Relaxed crystal structures

MgGaAlS4 (Pnma), relaxed in r2SCAN:
{"group": "Pnma", "cell": {"a": 12.556, "b": 7.234, "c": 5.951}, "sites": [["Al", "4a", 0, 0, 0], ["Mg", "4c", 0.2664, 0.25, 0.9994], ["Ga", "4c", 0.0856, 0.25, 0.4156], ["S", "4c", 0.0851, 0.25, 0.7919], ["S", "4c", 0.4258, 0.25, 0.2725], ["S", "8d", 0.1581, 0.0034, 0.2383]]}
